Relaxed point defects in Ti4N2Ga (P63/mmc)

Each is one defect in a periodic cell, named by the atoms that it adds and removes. Nearby atoms may have rearranged, and its site needn't be the most stable one. Unless it was free, the lattice is the bulk crystal's, which may come from another functional.

One N vacancy (Ga18N35Ti72), relaxed in r2SCAN:
125
Lattice="-9.003 0 0 4.5015 -7.7968 0 0 0 22.77" pbc="T T T"
Ti -4.501 -5.997 1.149
Ti -7.444 -0.9 1.149
Ti -1.559 -0.9 1.149
Ti -1.51 -6.07 1.242
Ti 1.51 -6.07 1.242
Ti -5.994 -3.461 1.218
Ti -3.009 -3.461 1.218
Ti 0 -3.454 1.242
Ti -4.501 -0.875 1.218
N -1.502 -7.795 2.38
N 1.502 -7.795 2.38
N -3 -5.2 2.38
N 0 -5.198 2.404
N 3 -5.2 2.38
N -4.501 -2.599 2.402
N -1.498 -2.599 2.38
N 1.498 -2.599 2.38
Ti -2.978 -6.917 3.542
Ti 0 -6.938 3.528
Ti 2.978 -6.917 3.542
Ti -4.501 -4.355 3.518
Ti -1.507 -4.328 3.528
Ti 1.507 -4.328 3.528
Ti 0 -1.759 3.542
Ti -6.023 -1.721 3.518
Ti -2.98 -1.721 3.518
Ga -4.501 -6.072 5.694
Ga -1.513 -6.071 5.694
Ga 1.513 -6.071 5.694
Ga -5.997 -3.462 5.689
Ga -3.006 -3.462 5.689
Ga 0 -3.451 5.694
Ga -7.509 -0.862 5.694
Ga -4.501 -0.872 5.689
Ga -1.494 -0.862 5.694
Ti -3.001 -6.93 7.852
Ti 0 -6.932 7.852
Ti 3.001 -6.93 7.852
Ti -4.501 -4.331 7.858
Ti -1.501 -4.331 7.852
Ti 1.501 -4.331 7.852
Ti -6.001 -1.733 7.858
Ti -3.002 -1.733 7.858
Ti 0 -1.733 7.852
N -3 -5.198 9
N 0 -5.198 8.995
N 3 -5.198 9
N -4.501 -2.599 9.001
N -1.5 -2.6 9
N 1.5 -2.6 9
N -6.001 0.001 9
N -3.002 0.001 9
N 0 0 8.997
Ti -4.501 -6.064 10.171
Ti -1.5 -6.064 10.171
Ti 1.5 -6.064 10.171
Ti -6.002 -3.465 10.173
Ti -3.001 -3.465 10.173
Ti 0 -3.466 10.171
Ti -7.503 -0.866 10.171
Ti -4.501 -0.866 10.173
Ti -1.5 -0.866 10.171
Ti -3.001 -6.93 12.603
Ti 0 -6.93 12.602
Ti 3.001 -6.93 12.603
Ti -4.501 -4.331 12.603
Ti -1.501 -4.332 12.602
Ti 1.501 -4.332 12.602
Ti -6.002 -1.733 12.603
Ti -3.001 -1.733 12.603
Ti 0 -1.733 12.603
N -3.001 -5.198 13.774
N 0 -5.198 13.773
N 3.001 -5.198 13.774
N -4.501 -2.599 13.775
N -1.5 -2.599 13.774
N 1.5 -2.599 13.774
N -6.002 0 13.774
N -3.001 0 13.774
N 0 0 13.774
Ti -4.501 -6.065 14.921
Ti -1.5 -6.064 14.919
Ti 1.5 -6.064 14.919
Ti -6.002 -3.465 14.92
Ti -3.001 -3.465 14.92
Ti 0 -3.466 14.919
Ti -7.503 -0.866 14.921
Ti -4.501 -0.866 14.92
Ti -1.5 -0.866 14.921
Ga -2.995 -6.927 17.078
Ga 0 -6.927 17.081
Ga 2.995 -6.927 17.078
Ga -4.501 -4.33 17.077
Ga -1.497 -4.333 17.081
Ga 1.497 -4.333 17.081
Ga -6.001 -1.733 17.077
Ga -3.002 -1.733 17.077
Ga 0 -1.74 17.078
Ti -4.501 -6.063 19.227
Ti -1.496 -6.062 19.249
Ti 1.496 -6.062 19.249
Ti -6.004 -3.467 19.238
Ti -2.999 -3.467 19.238
Ti 0 -3.47 19.249
Ti -7.502 -0.867 19.227
Ti -4.501 -0.864 19.238
Ti -1.501 -0.867 19.227
N -5.999 -5.199 20.379
N -3.004 -5.199 20.379
N 0 -5.198 20.406
N -7.502 -2.596 20.379
N -4.501 -2.599 20.374
N -1.501 -2.596 20.379
N -6.004 -0.002 20.379
N -2.999 -0.002 20.379
N 0 0 20.368
Ti -3.008 -6.935 21.546
Ti 3.008 -6.935 21.546
Ti 0 -1.725 21.546
Ti 0 -6.946 21.573
Ti -4.501 -4.326 21.558
Ti -1.514 -4.324 21.573
Ti 1.514 -4.324 21.573
Ti -5.997 -1.735 21.558
Ti -3.006 -1.735 21.558
